Relaxed structures from a DFT study of these cases:
- (1,3-cyclohexadiene)(p-cymene)ruthenium adsorbed on a full inhibitor layer of acetic acid (bound by AcOH + NH2* → C2H3O2* + NH3; 4.3 per nm²) on amorphous Si3N4 with 4.3 NH2 and 4.3 NH per nm²
- the reaction N-H* + Ru(cymene)(chd) → N-Ru(cymene)(chd·H)* (Ru(cymene)(chd) = (1,3-cyclohexadiene)(p-cymene)ruthenium) at a full inhibitor layer of acetic acid (bound by AcOH + NH2* → C2H3O2* + NH3; 4.3 per nm²) on amorphous Si3N4 with 4.3 NH2 and 4.3 NH per nm²
- the reaction [C2H3O2]* + Ru(cymene)(chd) → [C2H3O2]Ru(cymene)* + chd (Ru(cymene)(chd) = (1,3-cyclohexadiene)(p-cymene)ruthenium) at a full inhibitor layer of acetic acid (bound by AcOH + NH2* → C2H3O2* + NH3; 4.3 per nm²) on amorphous Si3N4 with 4.3 NH2 and 4.3 NH per nm²
- (1,3-cyclohexadiene)(p-cymene)ruthenium adsorbed on a full inhibitor layer of acetic acid (bound by AcOH + NH2* → C2H3O2* + NH3; 4.3 per nm²), less one molecule per cell, on amorphous Si3N4 with 4.3 NH2 and 4.3 NH per nm²
- the reaction N-H* + Ru(cymene)(chd) → N-Ru(cymene)(chd·H)* (Ru(cymene)(chd) = (1,3-cyclohexadiene)(p-cymene)ruthenium) at a full inhibitor layer of acetic acid (bound by AcOH + NH2* → C2H3O2* + NH3; 4.3 per nm²), less one molecule per cell, on amorphous Si3N4 with 4.3 NH2 and 4.3 NH per nm²
- the reaction [C2H3O2]* + Ru(cymene)(chd) → [C2H3O2]Ru(cymene)* + chd (Ru(cymene)(chd) = (1,3-cyclohexadiene)(p-cymene)ruthenium) at a full inhibitor layer of acetic acid (bound by AcOH + NH2* → C2H3O2* + NH3; 4.3 per nm²), less one molecule per cell, on amorphous Si3N4 with 4.3 NH2 and 4.3 NH per nm²

They can include metastable forms and reference structures, such as a clean host or a free molecule. Learned potentials proposed many of the starting structures, and made any amorphous part.

A slab (C26H55N41O10RuSi31), relaxed in r2SCAN+rVV10 with the first 39 atoms held:
164
Lattice="10.7284 0 0 0.5929 10.8538 0 0 0 30" pbc="T T F"
H 2.188 4.547 6
H 5.754 2.33 6.18
H 10.494 4.261 6.169
H 3.997 7.335 6.398
H 6.981 8.052 6.418
H 3.483 2.948 6.589
H 6.258 10.457 6.727
H 5.228 4.859 6.786
Si 1.007 4.577 6.898
H 1.956 8.568 7.009
H 10.335 1.802 7.178
N 3.734 6.919 7.282
Si 5.192 1.868 7.478
N 3.711 2.662 7.536
N 8.811 6.255 7.483
H 2.967 10.382 7.474
N 5.474 0.144 7.553
H 8.732 0.884 7.606
H 11.187 8.916 7.608
N 0.959 6.191 7.706
Si 7.428 7.49 7.714
N 8.138 0.096 7.828
Si 4.791 5.75 7.882
Si 2.231 7.385 7.867
N 10.335 8.554 8.019
N 1.193 3.546 8.275
Si 10.277 6.88 8.401
N 3.258 10.443 8.433
Si 10.619 2.415 8.501
N 6.178 6.616 8.522
Si 6.697 0.455 8.707
N 6.376 2.136 8.839
Si 2.889 3.427 8.774
Si 9.291 9.658 8.783
Si 8.696 4.95 8.914
N 7.897 8.588 8.904
N 9.094 3.269 8.985
N 3.942 4.813 9.137
N 2.371 7.853 9.543
Si 2.262 0.793 9.616
N 0.54 1.143 9.568
Si 3.482 9.26 9.636
Si 7.489 3.039 9.839
N 9.796 5.961 9.794
N 7.272 4.747 9.884
N 3.083 2.261 9.986
N 4.977 8.631 10.008
Si 6.631 8.924 10.03
Si 6.419 6.203 10.215
N 7.107 10.532 10.341
N 9.646 10.513 10.308
Si 3.934 5.086 10.83
N 3.412 10.558 10.813
Si 10.517 0.264 10.894
Si 1.972 7.062 11.1
N 7.031 7.599 11.095
N 5.011 6.288 11.24
N 2.298 5.33 11.267
N 7.767 2.502 11.477
Si 10.028 5.749 11.46
Si 8.428 10.298 11.506
Si 3.67 2.452 11.598
N 4.668 3.79 11.625
Si 4.715 7.943 11.635
N 0.96 9.692 11.627
N 0.39 7.044 11.75
N 10.506 4.11 11.841
N 3.039 7.995 12.132
N 4.746 1.258 12.159
N 10.462 1.364 12.269
Si 9.413 2.757 12.273
Si 1.444 4.231 12.328
N 8.986 8.836 12.349
Si 4.373 10.712 12.267
Si 10.657 8.557 12.43
Si 6.438 1.712 12.505
N 2.216 2.694 12.539
N 8.717 6.017 12.53
Si 7.942 7.505 12.511
H 4.912 4.096 12.565
N 5.235 9.281 12.616
Si 2.149 9.36 12.839
N 7.305 0.301 12.856
Si 1.275 1.393 13.187
H 8.577 5.393 13.317
N 2.927 10.844 13.315
H 5.854 9.271 13.411
H 7.691 0.15 13.779
O 6.256 2.701 13.849
O 9.05 3.164 13.846
O 1.378 4.902 13.888
O 7.036 7.684 13.899
N 0.89 8.763 13.879
O 3.601 5.168 14.074
H 1.024 8 14.528
C 2.494 5.2 14.571
O 0.767 1.751 14.708
C 6.676 6.839 14.892
C 5.65 2.192 14.961
O 5.346 1.026 15.052
C 8.959 2.587 15.06
O 7.21 5.771 15.064
H 4.671 7.46 15.071
O 8.576 1.457 15.242
H 5.132 4.163 15.582
H 9.542 6.837 15.607
C 5.561 7.406 15.706
C 1.402 1.537 15.899
H 10.343 3.936 15.927
C 5.445 3.218 16.022
C 2.232 5.537 16.002
H 5.81 8.42 16.026
H 9.296 9.87 16.047
H 1.676 10.309 15.962
C 9.352 3.536 16.145
H 8.657 4.378 16.144
H 1.264 6.014 16.128
O 2.227 2.307 16.313
H 3.031 6.158 16.398
H 10.748 7.829 16.449
H 6.401 3.396 16.522
H 2.217 4.591 16.549
C 0.887 0.326 16.592
H 5.369 6.773 16.566
C 9.841 7.236 16.583
H 10.528 0.397 16.679
H 4.713 2.852 16.738
C 8.632 9.452 16.796
H 9.34 3.031 17.109
H 7.073 0.48 17.152
H 10.071 6.391 17.233
C 8.778 8.092 17.192
H 4.121 0.337 17.349
C 7.691 10.29 17.436
H 1.347 0.217 17.568
H 4.128 9.723 18.15
C 7.873 7.569 18.156
C 4.528 10.726 18.322
H 5.932 1.779 18.532
H 7.956 6.532 18.464
C 6.842 9.807 18.467
H 3.174 0.461 18.838
C 6.95 8.423 18.798
H 9.954 0.811 18.897
H 1.055 9.443 18.938
Ru 8.941 9.333 19.016
C 5.814 10.674 19.151
C 5.729 1.226 19.451
C 9.667 0.075 19.644
H 6.337 8.031 19.603
C 10.954 9.672 19.6
H 6.651 1.188 20.033
H 4.979 1.788 20.012
H 5.587 10.189 20.108
H 10.74 7.656 20.448
C 10.382 8.68 20.446
H 8.688 1.544 20.868
C 9.309 0.655 21.002
C 9.208 9.114 21.147
H 10.222 0.997 21.508
H 8.634 8.331 21.639
C 9.176 10.457 21.846
H 8.132 10.745 22.001
H 9.623 10.377 22.847

A slab (C26H55N41O10RuSi31), relaxed in r2SCAN+rVV10 with the first 39 atoms held:
164
Lattice="10.7284 0 0 0.5929 10.8538 0 0 0 30" pbc="T T F"
H 2.188 4.547 6
H 5.754 2.33 6.18
H 10.494 4.261 6.169
H 3.997 7.335 6.398
H 6.981 8.052 6.418
H 3.483 2.948 6.589
H 6.258 10.457 6.727
H 5.228 4.859 6.786
Si 1.007 4.577 6.898
H 1.956 8.568 7.009
H 10.335 1.802 7.178
N 3.734 6.919 7.282
Si 5.192 1.868 7.478
N 3.711 2.662 7.536
N 8.811 6.255 7.483
H 2.967 10.382 7.474
N 5.474 0.144 7.553
H 8.732 0.884 7.606
H 11.187 8.916 7.608
N 0.959 6.191 7.706
Si 7.428 7.49 7.714
N 8.138 0.096 7.828
Si 4.791 5.75 7.882
Si 2.231 7.385 7.867
N 10.335 8.554 8.019
N 1.193 3.546 8.275
Si 10.277 6.88 8.401
N 3.258 10.443 8.433
Si 10.619 2.415 8.501
N 6.178 6.616 8.522
Si 6.697 0.455 8.707
N 6.376 2.136 8.839
Si 2.889 3.427 8.774
Si 9.291 9.658 8.783
Si 8.696 4.95 8.914
N 7.897 8.588 8.904
N 9.094 3.269 8.985
N 3.942 4.813 9.137
N 2.371 7.853 9.543
Si 2.259 0.793 9.618
N 0.536 1.146 9.579
Si 3.481 9.259 9.633
Si 7.492 3.037 9.84
N 9.799 5.959 9.791
N 7.271 4.745 9.885
N 3.076 2.265 9.992
N 4.975 8.627 10.003
Si 6.627 8.923 10.024
Si 6.417 6.201 10.212
N 7.106 10.529 10.341
N 9.646 10.513 10.313
Si 3.933 5.088 10.832
N 3.413 10.556 10.806
Si 10.518 0.262 10.908
Si 1.973 7.066 11.102
N 7.026 7.599 11.087
N 5.011 6.288 11.239
N 2.3 5.333 11.273
N 7.771 2.5 11.48
Si 10.036 5.745 11.456
Si 8.427 10.289 11.505
Si 3.667 2.456 11.603
N 4.664 3.795 11.636
Si 4.717 7.944 11.634
N 0.959 9.682 11.623
N 0.391 7.044 11.749
N 10.514 4.101 11.824
N 4.748 1.257 12.143
N 3.041 8 12.132
N 10.469 1.357 12.3
Si 9.422 2.759 12.279
Si 1.443 4.235 12.335
Si 4.374 10.711 12.255
Si 10.654 8.554 12.436
N 8.979 8.825 12.353
Si 6.44 1.704 12.497
N 8.728 6.013 12.523
Si 7.938 7.49 12.498
N 2.222 2.7 12.561
H 4.914 4.106 12.573
N 5.229 9.28 12.621
Si 2.147 9.362 12.841
N 7.296 0.287 12.855
Si 1.285 1.392 13.215
H 8.508 5.345 13.254
N 2.931 10.845 13.297
H 5.92 9.308 13.354
H 7.741 0.192 13.762
O 9.051 3.204 13.837
O 6.251 2.666 13.862
O 1.331 4.944 13.873
O 7.005 7.645 13.878
N 0.88 8.79 13.88
O 3.541 5.237 14.131
C 2.41 5.33 14.565
H 0.983 8.106 14.616
O 6.924 5.57 14.74
O 0.855 1.803 14.755
C 6.561 6.719 14.76
C 5.601 2.136 14.935
O 5.284 0.969 14.979
C 8.909 2.614 15.043
O 8.632 1.448 15.185
H 4.771 7.761 15.213
H 4.736 3.956 15.574
H 8.719 8.125 15.587
C 5.615 7.318 15.747
H 3.155 0.431 15.815
C 1.524 1.774 15.943
C 2.087 5.846 15.931
C 5.321 3.138 16.001
H 8.509 4.465 15.993
H 1.081 6.255 15.985
H 9.932 6.902 15.953
H 10.05 10.131 15.982
H 2.182 10.487 15.997
H 10.18 3.901 16.119
C 9.135 3.587 16.151
H 2.825 6.582 16.241
C 2.184 0.488 16.316
H 6.255 3.58 16.347
H 6.12 8.124 16.284
H 5.269 6.556 16.439
C 9.181 7.563 16.398
O 1.519 2.756 16.642
H 2.125 4.994 16.615
H 4.796 2.659 16.823
H 6.501 10.303 16.822
H 8.427 6.921 16.859
C 10.175 9.81 17.009
H 8.924 3.12 17.111
H 2.341 0.478 17.392
H 7.193 1.484 17.439
C 9.761 8.508 17.404
H 10.252 0.899 17.671
C 6.763 10.507 17.854
C 10.632 10.733 17.976
C 6.856 0.849 18.254
Ru 8.671 9.979 18.649
H 6.204 8.56 18.722
C 9.926 8.128 18.764
C 6.605 9.553 18.9
H 9.613 7.141 19.088
H 5.638 2.25 19.364
C 10.744 10.394 19.352
C 6.484 1.567 19.534
H 2.04 0.261 19.647
C 10.379 9.066 19.719
H 7.326 2.195 19.842
H 10.626 1.519 19.88
C 7.121 10.002 20.162
C 10.716 0.529 20.344
C 1.474 0.247 20.58
C 6.151 0.546 20.628
H 10.405 8.777 20.763
H 5.081 0.574 20.87
H 7.18 9.254 20.951
H 2.201 10.116 21.036
H 1.909 0.991 21.251
H 8.893 0.718 21.499
H 6.676 0.785 21.556
C 9.958 0.557 21.668
H 10.669 10.473 22.215
H 10.341 1.355 22.307

A slab (C26H55N41O10RuSi31), relaxed in r2SCAN+rVV10 with the first 39 atoms held:
164
Lattice="10.7284 0 0 0.5929 10.8538 0 0 0 30" pbc="T T F"
H 2.188 4.547 6
H 5.754 2.33 6.18
H 10.494 4.261 6.169
H 3.997 7.335 6.398
H 6.981 8.052 6.417
H 3.483 2.948 6.589
H 6.258 10.457 6.727
H 5.228 4.859 6.786
Si 1.007 4.577 6.898
H 1.956 8.568 7.009
H 10.335 1.802 7.178
N 3.734 6.919 7.282
Si 5.192 1.868 7.478
N 3.711 2.662 7.536
N 8.811 6.255 7.483
H 2.967 10.382 7.474
N 5.474 0.144 7.553
H 8.732 0.884 7.606
H 11.187 8.916 7.608
N 0.959 6.191 7.706
Si 7.428 7.49 7.714
N 8.138 0.096 7.828
Si 4.791 5.75 7.882
Si 2.231 7.385 7.867
N 10.335 8.554 8.019
N 1.193 3.546 8.275
Si 10.277 6.88 8.401
N 3.258 10.443 8.433
Si 10.619 2.415 8.501
N 6.178 6.616 8.522
Si 6.697 0.455 8.707
N 6.376 2.136 8.839
Si 2.889 3.427 8.774
Si 9.291 9.658 8.783
Si 8.696 4.95 8.914
N 7.897 8.588 8.904
N 9.094 3.269 8.985
N 3.942 4.813 9.137
N 2.371 7.853 9.543
Si 2.261 0.793 9.617
N 0.538 1.141 9.57
Si 3.485 9.26 9.636
Si 7.491 3.039 9.835
N 9.795 5.964 9.79
N 7.269 4.745 9.879
N 3.083 2.262 9.987
N 4.979 8.63 10.016
Si 6.635 8.92 10.035
Si 6.421 6.202 10.214
N 7.107 10.53 10.345
N 9.645 10.504 10.314
Si 3.934 5.089 10.83
N 3.417 10.558 10.812
Si 10.516 0.259 10.898
Si 1.968 7.064 11.102
N 7.046 7.591 11.088
N 5.013 6.288 11.242
N 2.299 5.332 11.275
N 7.77 2.503 11.471
Si 10.026 5.748 11.451
Si 8.425 10.296 11.515
Si 3.668 2.453 11.6
N 4.661 3.795 11.632
Si 4.709 7.942 11.639
N 0.962 9.686 11.628
N 0.386 7.045 11.749
N 10.502 4.101 11.805
N 3.038 7.992 12.138
N 4.749 1.263 12.159
N 10.463 1.36 12.274
Si 9.414 2.758 12.266
Si 1.43 4.221 12.311
Si 4.382 10.712 12.264
Si 10.654 8.557 12.438
N 8.978 8.836 12.372
Si 6.443 1.721 12.501
N 2.212 2.693 12.538
N 8.711 6 12.516
Si 7.94 7.492 12.513
H 4.909 4.096 12.571
N 5.252 9.282 12.608
Si 2.151 9.36 12.844
N 7.309 0.311 12.861
Si 1.279 1.388 13.189
N 2.937 10.841 13.315
H 8.673 5.437 13.36
H 5.785 9.234 13.463
H 7.746 0.206 13.769
O 6.276 2.729 13.834
O 9.07 3.172 13.84
O 1.279 4.903 13.863
O 6.981 7.595 13.88
N 0.89 8.775 13.88
O 3.485 5.117 14.169
C 2.35 5.231 14.588
H 1.002 8.058 14.583
O 0.779 1.733 14.715
C 6.851 6.775 14.949
C 5.707 2.223 14.967
O 5.371 1.066 15.052
C 9.017 2.587 15.056
O 8.603 1.468 15.239
O 7.663 5.919 15.211
H 4.798 6.493 15.169
H 4.756 3.937 15.716
C 5.593 7.026 15.702
H 5.353 8.088 15.725
H 10.428 3.971 15.82
H 9.506 7.51 15.832
C 1.458 1.625 15.895
H 9.938 9.22 15.939
C 5.546 3.251 16.031
C 2.012 5.729 15.959
H 0.984 6.082 16.022
H 7.781 10.303 16.023
C 9.489 3.513 16.13
H 6.458 3.838 16.14
O 2.299 2.423 16.214
H 8.765 4.321 16.246
H 1.841 10.405 16.163
H 2.711 6.509 16.26
C 9.63 8.352 16.523
H 2.13 4.885 16.645
C 0.972 0.466 16.696
H 10.61 0.481 16.727
H 5.679 6.633 16.712
C 7.483 9.656 16.839
H 5.261 2.771 16.963
H 9.603 2.98 17.07
H 5.631 10.726 17.139
H 10.434 8.097 17.219
C 8.35 8.617 17.252
H 3.398 8.957 17.535
C 6.254 9.922 17.505
H 1.397 0.472 17.695
H 8.907 1.121 17.796
C 7.991 7.877 18.413
H 3.484 0.468 18.522
H 3.712 7.515 18.511
H 7.091 2.565 18.621
C 3.476 8.581 18.559
C 5.882 9.144 18.63
C 8.48 0.957 18.78
H 8.659 7.107 18.785
H 2.501 8.694 19.039
Ru 7.918 10.009 18.967
C 6.753 8.112 19.067
C 4.557 9.353 19.325
C 7.769 2.155 19.374
H 10.693 10.399 19.383
C 4.181 10.822 19.487
C 9.15 0.012 19.626
H 8.491 2.953 19.605
H 2.634 0.059 20.013
H 6.495 7.541 19.952
H 4.353 0.497 20.054
H 4.644 8.913 20.325
H 5.943 2.028 20.545
C 6.994 1.737 20.629
C 7.094 0.235 20.829
C 8.972 10.457 20.753
H 9.306 9.671 21.422
H 7.381 2.254 21.518
H 6.998 10.678 21.566

A slab (C10H33N41O10Si31), relaxed in r2SCAN+rVV10 with the first 39 atoms held:
125
Lattice="10.7284 0 0 0.5929 10.8538 0 0 0 25" pbc="T T F"
H 2.188 4.547 6
H 5.754 2.33 6.18
H 10.494 4.261 6.169
H 3.997 7.335 6.398
H 6.981 8.052 6.418
H 3.483 2.948 6.589
H 6.258 10.457 6.727
H 5.228 4.859 6.786
Si 1.007 4.577 6.898
H 1.956 8.568 7.009
H 10.335 1.802 7.179
N 3.734 6.919 7.282
Si 5.192 1.868 7.478
N 3.711 2.662 7.536
N 8.811 6.255 7.483
H 2.967 10.382 7.474
N 5.474 0.144 7.553
H 8.732 0.884 7.606
H 11.187 8.916 7.608
N 0.959 6.191 7.706
Si 7.428 7.49 7.714
N 8.138 0.096 7.828
Si 4.791 5.75 7.882
Si 2.231 7.385 7.867
N 10.335 8.554 8.019
N 1.193 3.546 8.275
Si 10.277 6.88 8.401
N 3.258 10.443 8.433
Si 10.619 2.415 8.501
N 6.178 6.616 8.522
Si 6.697 0.455 8.707
N 6.376 2.136 8.839
Si 2.889 3.427 8.774
Si 9.291 9.658 8.783
Si 8.696 4.95 8.914
N 7.897 8.588 8.904
N 9.094 3.269 8.985
N 3.942 4.813 9.137
N 2.371 7.853 9.543
Si 2.26 0.793 9.617
N 0.537 1.142 9.573
Si 3.485 9.26 9.635
Si 7.493 3.038 9.837
N 9.797 5.962 9.789
N 7.269 4.743 9.878
N 3.082 2.263 9.989
N 4.979 8.631 10.017
Si 6.635 8.918 10.034
Si 6.419 6.199 10.212
N 7.105 10.529 10.344
N 9.642 10.506 10.317
Si 3.931 5.092 10.829
N 3.417 10.559 10.81
Si 10.514 0.26 10.901
Si 1.966 7.068 11.103
N 7.049 7.585 11.082
N 5.01 6.291 11.235
N 2.298 5.337 11.271
Si 10.03 5.748 11.45
N 7.774 2.503 11.474
Si 8.421 10.296 11.517
Si 3.669 2.456 11.602
N 4.657 3.8 11.635
Si 4.704 7.941 11.64
N 0.959 9.686 11.627
N 11.112 7.049 11.75
N 10.509 4.105 11.819
N 3.034 7.996 12.14
N 4.749 1.265 12.163
N 10.465 1.361 12.281
Si 9.418 2.763 12.275
Si 1.439 4.23 12.321
Si 4.382 10.712 12.259
Si 10.649 8.56 12.44
N 8.972 8.833 12.373
Si 6.444 1.721 12.502
N 2.217 2.699 12.545
N 8.705 5.99 12.508
Si 7.939 7.485 12.504
H 4.901 4.106 12.575
N 5.256 9.282 12.602
Si 2.144 9.363 12.848
N 7.305 0.31 12.864
Si 1.281 1.392 13.189
N 2.938 10.843 13.311
H 8.752 5.475 13.381
H 5.762 9.227 13.471
H 7.724 0.191 13.778
O 6.283 2.735 13.83
O 9.081 3.174 13.852
O 1.316 4.937 13.859
O 6.946 7.551 13.857
N 0.878 8.786 13.882
O 3.517 5.243 14.176
C 2.372 5.342 14.569
H 0.973 8.091 14.607
O 0.815 1.739 14.731
C 5.713 2.258 14.975
O 5.356 1.113 15.095
C 9.014 2.57 15.062
C 7.092 6.956 15.059
O 8.608 1.449 15.23
O 8.087 6.349 15.376
H 5.038 6.629 15.404
H 4.784 4.001 15.693
C 1.609 1.784 15.839
H 10.468 3.856 15.914
C 2.001 5.928 15.898
C 5.873 7.129 15.904
C 5.581 3.324 16.01
H 0.942 6.175 15.953
H 5.626 8.19 15.99
O 2.293 2.742 16.085
H 6.5 3.906 16.078
H 2.617 6.804 16.099
H 2.39 10.56 16.102
C 9.469 3.487 16.152
H 8.82 4.364 16.193
C 1.46 0.566 16.686
H 2.223 5.176 16.659
H 0.403 0.406 16.901
H 6.034 6.697 16.888
H 5.321 2.88 16.966
H 9.465 2.964 17.105
H 2.042 0.663 17.598

A slab (C10H33N41O10Si31), relaxed in r2SCAN+rVV10 with the first 39 atoms held:
125
Lattice="10.7284 0 0 0.5929 10.8538 0 0 0 25" pbc="T T F"
H 2.188 4.547 6
H 5.754 2.33 6.18
H 10.494 4.261 6.169
H 3.997 7.335 6.398
H 6.981 8.052 6.418
H 3.483 2.948 6.589
H 6.258 10.457 6.727
H 5.228 4.859 6.786
Si 1.007 4.577 6.898
H 1.956 8.568 7.009
H 10.335 1.802 7.179
N 3.734 6.919 7.282
Si 5.192 1.868 7.478
N 3.711 2.662 7.536
N 8.811 6.255 7.483
H 2.967 10.382 7.474
N 5.474 0.144 7.553
H 8.732 0.884 7.606
H 11.187 8.916 7.608
N 0.959 6.191 7.706
Si 7.428 7.49 7.714
N 8.138 0.096 7.828
Si 4.791 5.75 7.882
Si 2.231 7.385 7.867
N 10.335 8.554 8.019
N 1.193 3.546 8.275
Si 10.277 6.88 8.401
N 3.258 10.443 8.433
Si 10.619 2.415 8.501
N 6.178 6.616 8.522
Si 6.697 0.455 8.707
N 6.376 2.136 8.839
Si 2.889 3.427 8.774
Si 9.291 9.658 8.783
Si 8.696 4.95 8.914
N 7.897 8.588 8.904
N 9.094 3.269 8.985
N 3.942 4.813 9.137
N 2.371 7.853 9.543
Si 2.261 0.793 9.617
N 0.538 1.143 9.572
Si 3.484 9.26 9.635
Si 7.493 3.037 9.838
N 9.795 5.962 9.79
N 7.269 4.744 9.88
N 3.082 2.263 9.989
N 4.978 8.629 10.013
Si 6.633 8.92 10.032
Si 6.419 6.2 10.213
N 7.105 10.53 10.344
N 9.643 10.509 10.314
Si 3.932 5.091 10.83
N 3.417 10.559 10.81
Si 10.516 0.261 10.9
Si 1.968 7.066 11.102
N 7.043 7.59 11.085
N 5.011 6.289 11.238
N 2.298 5.334 11.272
N 7.774 2.501 11.475
Si 10.029 5.747 11.452
Si 8.423 10.297 11.514
Si 3.669 2.455 11.603
N 4.66 3.798 11.633
Si 4.708 7.942 11.638
N 0.962 9.687 11.625
N 0.385 7.046 11.749
N 10.507 4.104 11.818
N 3.036 7.996 12.136
N 4.749 1.263 12.162
N 10.465 1.36 12.281
Si 9.417 2.761 12.275
Si 1.438 4.229 12.321
Si 4.38 10.712 12.26
Si 10.653 8.559 12.435
N 8.978 8.834 12.361
Si 6.443 1.718 12.503
N 2.217 2.698 12.545
N 8.708 5.996 12.514
Si 7.943 7.49 12.502
H 4.916 4.102 12.57
N 5.247 9.282 12.607
Si 2.147 9.362 12.844
N 7.299 0.303 12.863
Si 1.28 1.391 13.19
N 2.937 10.843 13.309
H 8.704 5.457 13.375
H 5.812 9.246 13.44
H 7.739 0.203 13.772
O 6.281 2.73 13.829
O 9.082 3.168 13.854
O 1.305 4.929 13.861
O 6.978 7.601 13.867
N 0.881 8.783 13.879
O 3.503 5.255 14.177
C 2.359 5.334 14.575
H 0.988 8.078 14.594
O 0.815 1.734 14.731
C 5.7 2.256 14.972
C 6.959 6.901 15.019
O 5.352 1.108 15.093
C 9.012 2.555 15.059
O 8.606 1.431 15.215
O 7.806 6.091 15.311
H 4.872 6.966 15.289
H 4.827 4.055 15.632
C 1.601 1.761 15.846
C 5.768 7.252 15.848
H 10.457 3.842 15.92
C 1.982 5.889 15.916
C 5.554 3.326 15.999
H 0.928 6.158 15.964
H 5.733 8.331 16.011
O 2.291 2.71 16.106
H 6.499 3.854 16.13
H 2.425 10.545 16.101
C 9.465 3.46 16.159
H 8.802 4.323 16.216
H 2.615 6.742 16.158
C 1.438 0.533 16.676
H 2.172 5.106 16.653
H 0.375 0.337 16.829
H 5.799 6.722 16.796
H 5.203 2.896 16.932
H 9.473 2.921 17.103
H 1.968 0.631 17.618

A slab (C10H33N41O10Si31), relaxed in r2SCAN+rVV10 with the first 39 atoms held:
125
Lattice="10.7284 0 0 0.5929 10.8538 0 0 0 25" pbc="T T F"
H 2.188 4.547 6
H 5.754 2.33 6.18
H 10.494 4.261 6.169
H 3.997 7.335 6.398
H 6.981 8.052 6.418
H 3.483 2.948 6.589
H 6.258 10.457 6.727
H 5.228 4.859 6.786
Si 1.007 4.577 6.898
H 1.956 8.568 7.009
H 10.335 1.802 7.179
N 3.734 6.919 7.282
Si 5.192 1.868 7.478
N 3.711 2.662 7.536
N 8.811 6.255 7.483
H 2.967 10.382 7.474
N 5.474 0.144 7.553
H 8.732 0.884 7.606
H 11.187 8.916 7.608
N 0.959 6.191 7.706
Si 7.428 7.49 7.714
N 8.138 0.096 7.828
Si 4.791 5.75 7.882
Si 2.231 7.385 7.867
N 10.335 8.554 8.019
N 1.193 3.546 8.275
Si 10.277 6.88 8.401
N 3.258 10.443 8.433
Si 10.619 2.415 8.501
N 6.178 6.616 8.522
Si 6.697 0.455 8.707
N 6.376 2.136 8.839
Si 2.889 3.427 8.774
Si 9.291 9.658 8.783
Si 8.696 4.95 8.914
N 7.897 8.588 8.904
N 9.094 3.269 8.985
N 3.942 4.813 9.137
N 2.371 7.853 9.543
Si 2.262 0.793 9.616
N 0.54 1.145 9.572
Si 3.481 9.26 9.637
Si 7.491 3.038 9.84
N 9.795 5.962 9.792
N 7.271 4.747 9.883
N 3.082 2.263 9.987
N 4.976 8.629 10.004
Si 6.628 8.925 10.024
Si 6.416 6.202 10.215
N 7.104 10.531 10.34
N 9.646 10.52 10.306
Si 3.935 5.085 10.831
N 3.41 10.558 10.812
Si 10.518 0.263 10.897
Si 1.976 7.064 11.102
N 7.018 7.604 11.099
N 5.009 6.286 11.24
N 2.302 5.331 11.272
N 7.768 2.502 11.48
Si 10.033 5.747 11.456
Si 8.427 10.299 11.501
Si 3.668 2.452 11.6
N 4.663 3.792 11.638
Si 4.723 7.945 11.636
N 0.965 9.687 11.617
N 0.393 7.043 11.746
N 10.508 4.106 11.832
N 3.044 7.999 12.132
N 4.746 1.256 12.151
N 10.461 1.36 12.279
Si 9.415 2.759 12.276
Si 1.444 4.23 12.33
N 8.99 8.833 12.33
Si 4.369 10.712 12.268
Si 10.66 8.558 12.423
Si 6.436 1.707 12.503
N 2.216 2.694 12.543
N 8.715 6.01 12.518
Si 7.951 7.502 12.5
H 4.892 4.1 12.581
N 5.22 9.279 12.634
Si 2.147 9.361 12.841
N 7.29 0.286 12.856
Si 1.274 1.394 13.192
H 8.606 5.409 13.329
H 5.949 9.324 13.328
N 2.923 10.847 13.313
H 7.757 0.21 13.755
O 9.058 3.165 13.85
O 6.263 2.682 13.859
O 1.344 4.933 13.869
O 7.048 7.69 13.89
N 0.88 8.778 13.873
O 3.559 5.166 14.173
C 2.423 5.295 14.576
H 0.985 8.06 14.575
O 0.799 1.771 14.721
C 6.736 6.865 14.91
O 5.275 1.025 15.03
C 5.647 2.172 14.966
C 8.96 2.551 15.048
O 7.294 5.813 15.098
H 4.728 7.449 15.119
O 8.612 1.404 15.191
H 5.565 4.186 15.702
C 5.627 7.427 15.739
C 1.532 1.773 15.871
C 2.083 5.888 15.911
H 10.3 3.894 15.991
H 1.01 6.021 16.039
H 2.602 6.84 16.027
H 5.855 8.456 16.023
H 2.416 10.55 16.01
C 5.521 3.166 16.072
O 2.145 2.747 16.217
C 9.305 3.482 16.164
H 8.601 4.315 16.159
C 1.407 0.494 16.628
H 4.596 2.974 16.611
H 5.454 6.806 16.614
H 2.453 5.209 16.68
H 0.349 0.265 16.767
H 6.361 3.006 16.754
H 9.268 2.955 17.115
H 1.929 0.557 17.578
